Relaxed structures from a DFT study of Si substituting for Al at the Σ7 (321)[-111] symmetric tilt grain boundary in CsCl-type RuAl

They can include metastable forms and reference structures, such as a clean host or a free molecule. Learned potentials proposed many of the starting structures, and made any amorphous part.

A slab (Al89Ru90Si, net moment 7.7 μB), relaxed in r2SCAN with the first 24 atoms held:
180
Lattice="8.6113 -6.4441 0 6.889 6.4441 0 0 0 36.19" pbc="T T F"
Al 6.046 -1.102 15.931
Al 11.212 -1.102 15.931
Al 7.768 5.342 15.931
Ru 3.434 -1.059 16.024
Ru 8.601 -1.059 16.024
Ru 13.768 -1.059 16.024
Ru 1.659 0.991 17.229
Ru 6.826 0.991 17.229
Ru 11.992 0.991 17.229
Al 7.652 -5.491 17.29
Al 4.207 0.953 17.29
Al 9.374 0.953 17.29
Ru 6.867 -3.093 17.421
Ru 12.033 -3.093 17.421
Ru 8.589 3.351 17.421
Al 4.282 -3.061 17.555
Al 9.449 -3.061 17.555
Al 6.005 3.383 17.555
Ru 3.332 -0.911 18.633
Ru 8.499 -0.911 18.633
Ru 13.665 -0.911 18.633
Al 5.945 -0.894 18.704
Al 11.111 -0.894 18.704
Al 7.667 5.55 18.704
Al 7.631 -5.663 6.506
Al 4.186 0.781 6.506
Al 9.353 0.781 6.506
Ru 1.624 0.767 6.577
Ru 6.79 0.767 6.577
Ru 11.957 0.767 6.577
Ru 5.245 -1.435 7.224
Ru 10.412 -1.435 7.224
Ru 6.967 5.009 7.224
Al 2.676 -1.514 7.281
Al 7.842 -1.514 7.281
Al 13.009 -1.514 7.281
Ru 8.778 -3.81 7.875
Ru 5.333 2.634 7.875
Ru 10.5 2.634 7.875
Al 6.173 -3.741 7.993
Al 11.339 -3.741 7.993
Al 7.895 2.703 7.993
Ru 3.468 0.365 8.843
Ru 8.635 0.365 8.843
Ru 13.801 0.365 8.843
Al 0.883 0.329 8.905
Al 6.049 0.329 8.905
Al 11.216 0.329 8.905
Ru 6.951 -1.952 9.628
Ru 12.118 -1.952 9.628
Al 4.359 -1.943 9.614
Al 9.526 -1.943 9.614
Al 6.082 4.501 9.614
Ru 8.674 4.492 9.628
Al 7.851 -4.228 10.344
Al 4.407 2.216 10.344
Al 9.573 2.216 10.344
Ru 10.42 -4.228 10.375
Ru 6.976 2.216 10.375
Ru 12.143 2.216 10.375
Al 2.618 -0.106 11.22
Ru 5.198 -0.101 11.215
Al 7.785 -0.106 11.22
Ru 10.365 -0.101 11.215
Al 12.951 -0.106 11.22
Ru 6.921 6.343 11.215
Ru 3.466 -2.401 12.016
Al 6.037 -2.399 12.048
Ru 8.633 -2.402 12.016
Al 11.204 -2.399 12.048
Ru 5.189 4.043 12.016
Al 7.76 4.045 12.049
Al 9.552 -4.683 12.733
Al 6.107 1.761 12.733
Ru 8.683 1.765 12.75
Al 11.274 1.761 12.733
Ru 6.961 -4.679 12.75
Ru 3.517 1.765 12.75
Ru 1.737 -0.558 13.601
Al 4.332 -0.571 13.589
Ru 6.904 -0.559 13.601
Al 9.499 -0.571 13.588
Ru 12.071 -0.558 13.601
Al 14.666 -0.571 13.588
Al 7.702 -2.863 14.444
Al 4.257 3.582 14.444
Al 9.424 3.582 14.444
Ru 5.109 -2.896 14.513
Ru 10.276 -2.896 14.513
Ru 6.831 3.548 14.513
Al 2.777 1.297 15.031
Al 7.944 1.297 15.031
Al 13.11 1.297 15.031
Ru 8.77 -5.151 15.141
Ru 5.325 1.293 15.141
Ru 10.492 1.294 15.141
Ru 8.639 -4.949 19.432
Ru 5.196 1.496 19.433
Ru 10.361 1.496 19.433
Al 2.627 1.492 19.51
Al 7.794 1.493 19.511
Al 12.96 1.493 19.508
Ru 5.068 -2.688 20.149
Ru 10.235 -2.689 20.148
Ru 6.791 3.755 20.15
Al 7.638 -2.706 20.169
Al 4.194 3.737 20.17
Al 9.36 3.737 20.172
Ru 1.689 -0.38 21.029
Al 4.283 -0.357 21.031
Ru 6.854 -0.378 21.029
Al 9.449 -0.357 21.027
Ru 12.022 -0.379 21.027
Al 14.617 -0.358 21.029
Ru 6.864 -4.508 21.829
Al 9.45 -4.521 21.838
Ru 3.42 1.935 21.833
Al 6.006 1.923 21.844
Ru 8.586 1.935 21.836
Al 11.172 1.924 21.841
Ru 3.396 -2.215 22.575
Al 5.969 -2.219 22.578
Ru 8.562 -2.214 22.57
Al 11.135 -2.221 22.577
Ru 5.119 4.228 22.573
Al 7.691 4.222 22.58
Ru 8.58 -6.36 23.432
Al 2.556 0.08 23.419
Ru 5.134 0.086 23.437
Al 7.72 0.08 23.419
Ru 10.3 0.087 23.43
Al 12.888 0.084 23.41
Ru 10.303 -4.067 24.213
Al 7.727 -4.048 24.201
Al 4.284 2.397 24.213
Ru 6.863 2.379 24.223
Al 9.453 2.399 24.215
Ru 12.03 2.384 24.217
Al 4.249 -1.772 24.979
Ru 6.836 -1.765 24.983
Al 9.417 -1.77 24.965
Ru 12.005 -1.755 24.976
Al 5.972 4.671 24.976
Ru 8.557 4.683 24.984
Ru 3.432 0.544 25.814
Ru 8.606 0.546 25.81
Ru 13.769 0.545 25.8
Al 0.862 0.555 25.844
Al 11.198 0.563 25.832
Al 6.029 0.55 25.852
Al 6.005 -3.608 26.607
Ru 8.595 -3.603 26.606
Al 11.184 -3.605 26.571
Ru 5.143 2.829 26.604
Al 7.725 2.832 26.615
Ru 10.307 2.834 26.608
Al 2.524 -1.3 27.323
Al 7.689 -1.297 27.311
Ru 10.288 -1.307 27.332
Al 12.869 -1.327 27.321
Ru 6.846 5.142 27.342
Ru 5.115 -1.303 27.354
Al 7.762 -5.46 28.176
Al 4.315 1.016 28.209
Al 9.489 0.997 28.216
Ru 6.934 0.983 28.319
Ru 12.102 0.976 28.291
Ru 1.728 1.053 28.326
Si 9.522 -3.113 28.793
Al 4.369 -3.18 28.932
Al 6.041 3.287 28.935
Ru 6.973 -3.142 28.966
Ru 11.987 -3.107 28.973
Ru 8.632 3.345 28.984
Ru 8.548 -1.007 29.641
Ru 3.328 -0.926 29.645
Al 5.92 -0.909 29.667
Al 11.067 -0.865 29.672
Ru 13.653 -0.906 29.651
Al 7.608 5.578 29.665

A slab (Al89Ru90Si, net moment 8.9 μB), relaxed in r2SCAN with the first 24 atoms held:
180
Lattice="8.6113 -6.4441 0 6.889 6.4441 0 0 0 36.19" pbc="T T F"
Al 6.046 -1.102 15.931
Al 11.212 -1.102 15.931
Al 7.768 5.342 15.931
Ru 3.434 -1.059 16.024
Ru 8.601 -1.059 16.024
Ru 13.768 -1.059 16.024
Ru 1.659 0.991 17.229
Ru 6.826 0.991 17.229
Ru 11.992 0.991 17.229
Al 7.652 -5.491 17.29
Al 4.207 0.953 17.29
Al 9.374 0.953 17.29
Ru 6.867 -3.093 17.421
Ru 12.033 -3.093 17.421
Ru 8.589 3.351 17.421
Al 4.282 -3.061 17.555
Al 9.449 -3.061 17.555
Al 6.005 3.383 17.555
Ru 3.332 -0.911 18.633
Ru 8.499 -0.911 18.633
Ru 13.665 -0.911 18.633
Al 5.945 -0.894 18.704
Al 11.111 -0.894 18.704
Al 7.667 5.55 18.704
Al 7.629 -5.663 6.505
Al 4.184 0.782 6.505
Al 9.351 0.781 6.505
Ru 1.623 0.767 6.577
Ru 6.789 0.767 6.578
Ru 11.956 0.767 6.578
Ru 5.244 -1.434 7.224
Ru 10.411 -1.434 7.224
Ru 6.967 5.01 7.224
Al 2.675 -1.514 7.281
Al 7.842 -1.514 7.281
Al 13.009 -1.514 7.281
Ru 8.777 -3.81 7.875
Ru 5.333 2.634 7.875
Ru 10.499 2.634 7.875
Al 6.172 -3.741 7.993
Al 11.338 -3.741 7.993
Al 7.894 2.703 7.993
Ru 3.467 0.366 8.843
Ru 8.634 0.366 8.843
Ru 13.801 0.366 8.843
Al 0.882 0.33 8.905
Al 6.049 0.33 8.906
Al 11.215 0.33 8.906
Ru 6.95 -1.951 9.628
Ru 12.117 -1.951 9.628
Al 4.358 -1.943 9.614
Al 9.525 -1.943 9.614
Al 6.081 4.501 9.614
Ru 8.673 4.493 9.628
Al 7.85 -4.228 10.344
Al 4.406 2.216 10.344
Al 9.573 2.216 10.344
Ru 10.419 -4.227 10.375
Ru 6.975 2.217 10.375
Ru 12.142 2.217 10.375
Al 2.617 -0.106 11.22
Ru 5.198 -0.101 11.215
Al 7.784 -0.106 11.22
Ru 10.364 -0.101 11.215
Al 12.951 -0.106 11.22
Ru 6.92 6.343 11.215
Ru 3.466 -2.401 12.016
Al 6.037 -2.399 12.049
Ru 8.632 -2.401 12.016
Al 11.203 -2.399 12.049
Ru 5.188 4.043 12.016
Al 7.759 4.045 12.049
Al 9.551 -4.682 12.732
Al 6.107 1.762 12.733
Al 11.273 1.762 12.733
Ru 6.96 -4.679 12.75
Ru 3.516 1.765 12.75
Ru 8.682 1.765 12.75
Ru 1.737 -0.558 13.601
Al 4.331 -0.571 13.589
Ru 6.903 -0.558 13.601
Al 9.498 -0.571 13.589
Ru 12.07 -0.558 13.601
Al 14.665 -0.571 13.589
Al 7.701 -2.862 14.444
Al 4.257 3.582 14.444
Al 9.423 3.582 14.444
Ru 5.108 -2.896 14.514
Ru 10.275 -2.897 14.514
Ru 6.831 3.548 14.514
Al 2.777 1.297 15.032
Al 7.943 1.297 15.032
Al 13.11 1.297 15.032
Ru 8.77 -5.15 15.141
Ru 5.325 1.294 15.142
Ru 10.492 1.294 15.141
Ru 8.639 -4.948 19.433
Ru 5.195 1.495 19.433
Ru 10.361 1.496 19.434
Al 2.626 1.491 19.51
Al 7.793 1.492 19.509
Al 12.96 1.492 19.51
Ru 5.067 -2.689 20.149
Ru 10.234 -2.689 20.148
Ru 6.79 3.754 20.147
Al 7.637 -2.707 20.171
Al 4.192 3.737 20.167
Al 9.359 3.737 20.17
Ru 1.687 -0.38 21.029
Al 4.281 -0.359 21.029
Ru 6.854 -0.379 21.029
Al 9.447 -0.36 21.027
Ru 12.021 -0.379 21.03
Al 14.615 -0.358 21.029
Ru 6.864 -4.509 21.833
Al 9.45 -4.52 21.838
Ru 3.42 1.935 21.832
Al 6.006 1.924 21.842
Ru 8.586 1.934 21.833
Al 11.173 1.924 21.843
Ru 3.39 -2.216 22.574
Al 5.964 -2.221 22.576
Ru 8.558 -2.217 22.576
Al 11.131 -2.223 22.579
Ru 5.109 4.229 22.571
Al 7.684 4.221 22.574
Ru 8.578 -6.354 23.429
Al 2.555 0.084 23.419
Ru 5.135 0.087 23.431
Al 7.723 0.081 23.419
Ru 10.304 0.081 23.425
Al 12.891 0.083 23.426
Al 7.724 -4.057 24.216
Ru 10.305 -4.063 24.215
Al 4.282 2.396 24.215
Ru 6.859 2.375 24.222
Al 9.45 2.39 24.212
Ru 12.033 2.381 24.221
Al 5.99 4.674 24.942
Al 4.251 -1.766 24.971
Ru 6.833 -1.764 24.977
Al 9.425 -1.762 24.974
Ru 12.019 -1.756 25.009
Ru 8.552 4.679 24.973
Al 0.853 0.545 25.843
Ru 3.435 0.549 25.813
Ru 8.597 0.546 25.815
Ru 13.746 0.514 25.849
Al 6.024 0.551 25.846
Al 11.175 0.566 25.818
Al 6.014 -3.605 26.61
Ru 8.6 -3.605 26.586
Al 11.157 -3.627 26.588
Al 7.729 2.841 26.609
Ru 10.319 2.837 26.596
Ru 5.139 2.876 26.604
Si 12.843 -1.341 27.231
Al 2.498 -1.323 27.275
Al 7.697 -1.334 27.291
Ru 10.329 -1.288 27.348
Ru 5.094 -1.295 27.359
Ru 6.771 5.146 27.356
Al 7.826 -5.361 28.211
Al 9.518 1.033 28.198
Al 4.354 1.053 28.198
Ru 12.141 0.921 28.289
Ru 1.796 0.969 28.323
Ru 6.96 0.958 28.308
Al 4.351 -3.21 28.931
Al 9.508 -3.156 28.927
Ru 12.089 -3.033 28.926
Ru 6.9 -3.089 28.988
Al 6.094 3.213 28.962
Ru 8.635 3.365 28.984
Ru 13.546 -0.923 29.496
Ru 3.248 -0.911 29.605
Ru 8.413 -0.889 29.619
Al 5.81 -0.881 29.695
Al 10.926 -0.851 29.734
Al 7.521 5.564 29.683

A slab (Al89Ru90Si, net moment 8.4 μB), relaxed in r2SCAN with the first 24 atoms held:
180
Lattice="8.6113 -6.4441 0 6.889 6.4441 0 0 0 36.19" pbc="T T F"
Al 6.046 -1.102 15.931
Al 11.212 -1.102 15.931
Al 7.768 5.342 15.931
Ru 3.434 -1.059 16.024
Ru 8.601 -1.059 16.024
Ru 13.768 -1.059 16.024
Ru 1.659 0.991 17.229
Ru 6.826 0.991 17.229
Ru 11.992 0.991 17.229
Al 7.652 -5.491 17.29
Al 4.207 0.953 17.29
Al 9.374 0.953 17.29
Ru 6.867 -3.093 17.421
Ru 12.033 -3.093 17.421
Ru 8.589 3.351 17.421
Al 4.282 -3.061 17.555
Al 9.449 -3.061 17.555
Al 6.005 3.383 17.555
Ru 3.332 -0.911 18.633
Ru 8.499 -0.911 18.633
Ru 13.665 -0.911 18.633
Al 5.945 -0.894 18.704
Al 11.111 -0.894 18.704
Al 7.667 5.55 18.704
Al 7.63 -5.663 6.506
Al 4.186 0.781 6.506
Al 9.353 0.781 6.506
Ru 1.624 0.766 6.578
Ru 6.79 0.767 6.578
Ru 11.957 0.767 6.578
Ru 5.246 -1.435 7.224
Ru 10.413 -1.435 7.224
Ru 6.968 5.009 7.224
Al 2.677 -1.515 7.281
Al 7.843 -1.515 7.281
Al 13.01 -1.515 7.281
Ru 8.778 -3.811 7.876
Ru 5.334 2.633 7.876
Ru 10.5 2.633 7.876
Al 6.173 -3.742 7.993
Al 11.34 -3.742 7.994
Al 7.895 2.702 7.994
Ru 3.468 0.365 8.843
Ru 8.635 0.365 8.843
Ru 13.802 0.365 8.843
Al 0.883 0.329 8.906
Al 6.05 0.329 8.906
Al 11.216 0.329 8.906
Ru 6.952 -1.952 9.628
Ru 12.118 -1.952 9.628
Al 4.36 -1.943 9.614
Al 9.526 -1.943 9.614
Al 6.082 4.501 9.614
Ru 8.674 4.492 9.628
Al 7.851 -4.229 10.344
Al 4.407 2.215 10.344
Al 9.574 2.215 10.344
Ru 10.42 -4.228 10.375
Ru 6.976 2.216 10.375
Ru 12.143 2.216 10.375
Al 2.618 -0.106 11.22
Ru 5.199 -0.101 11.215
Al 7.785 -0.106 11.22
Ru 10.365 -0.101 11.215
Al 12.952 -0.106 11.22
Ru 6.921 6.343 11.215
Ru 3.466 -2.402 12.016
Al 6.037 -2.399 12.049
Ru 8.633 -2.402 12.016
Al 11.204 -2.399 12.049
Ru 5.189 4.043 12.016
Al 7.76 4.045 12.049
Al 9.552 -4.683 12.733
Al 6.107 1.762 12.733
Al 11.274 1.762 12.733
Ru 6.961 -4.679 12.75
Ru 3.517 1.765 12.75
Ru 8.683 1.765 12.75
Ru 1.737 -0.558 13.602
Al 4.332 -0.572 13.589
Ru 6.904 -0.558 13.602
Al 9.499 -0.572 13.589
Ru 12.071 -0.558 13.602
Al 14.666 -0.572 13.589
Al 7.701 -2.862 14.444
Al 4.257 3.582 14.444
Al 9.424 3.582 14.444
Ru 5.109 -2.897 14.514
Ru 10.275 -2.897 14.514
Ru 6.831 3.547 14.514
Al 2.777 1.297 15.032
Al 7.944 1.297 15.031
Al 13.111 1.297 15.032
Ru 8.77 -5.15 15.141
Ru 5.326 1.294 15.142
Ru 10.493 1.294 15.141
Ru 8.639 -4.948 19.432
Ru 5.196 1.496 19.433
Ru 10.362 1.496 19.433
Al 2.628 1.494 19.509
Al 7.795 1.492 19.51
Al 12.961 1.492 19.509
Ru 5.069 -2.69 20.149
Ru 10.235 -2.688 20.149
Ru 6.791 3.755 20.149
Al 7.638 -2.706 20.17
Al 4.194 3.738 20.171
Al 9.361 3.737 20.172
Ru 1.688 -0.379 21.026
Al 4.282 -0.359 21.025
Ru 6.856 -0.379 21.028
Al 9.45 -0.358 21.031
Ru 12.021 -0.378 21.029
Al 14.616 -0.359 21.028
Ru 6.864 -4.508 21.833
Al 9.45 -4.521 21.838
Ru 3.421 1.935 21.833
Al 6.008 1.924 21.843
Ru 8.587 1.935 21.834
Al 11.173 1.924 21.843
Ru 3.397 -2.215 22.575
Al 5.968 -2.221 22.578
Ru 8.562 -2.215 22.574
Al 11.135 -2.22 22.577
Ru 5.117 4.228 22.575
Al 7.691 4.224 22.576
Ru 8.579 -6.36 23.43
Al 2.554 0.079 23.415
Ru 5.129 0.085 23.427
Al 7.72 0.082 23.419
Ru 10.302 0.088 23.434
Al 12.891 0.085 23.418
Al 7.73 -4.054 24.212
Ru 10.309 -4.068 24.21
Al 4.287 2.392 24.215
Ru 6.866 2.385 24.221
Al 9.453 2.397 24.212
Ru 12.03 2.38 24.222
Al 4.252 -1.768 24.976
Ru 6.837 -1.768 24.98
Al 9.422 -1.767 24.972
Ru 12.01 -1.759 24.976
Al 5.974 4.675 24.974
Ru 8.56 4.682 24.979
Ru 3.437 0.55 25.84
Al 6.042 0.545 25.806
Ru 8.605 0.548 25.814
Ru 13.766 0.545 25.818
Al 0.859 0.554 25.831
Al 11.2 0.546 25.851
Al 6.004 -3.602 26.611
Ru 8.59 -3.602 26.594
Al 11.16 -3.578 26.57
Ru 5.14 2.806 26.613
Al 7.73 2.837 26.622
Ru 10.321 2.826 26.597
Al 2.514 -1.362 27.312
Ru 5.107 -1.262 27.348
Al 7.685 -1.303 27.313
Al 12.856 -1.337 27.316
Ru 6.834 5.155 27.343
Ru 10.277 -1.297 27.356
Si 4.346 1.007 28.101
Al 7.809 -5.41 28.194
Al 9.477 1.025 28.213
Ru 1.841 0.99 28.267
Ru 6.852 0.995 28.293
Ru 12.122 0.981 28.328
Al 9.515 -3.186 28.925
Al 4.315 -3.132 28.934
Ru 3.488 3.243 28.946
Al 6.068 3.312 28.948
Ru 6.896 -3.096 28.977
Ru 8.616 3.345 28.996
Ru 8.487 -0.928 29.639
Ru 13.65 -0.878 29.63
Ru 3.368 -0.785 29.593
Al 5.895 -0.868 29.688
Al 11.064 -0.943 29.677
Al 7.634 5.587 29.66
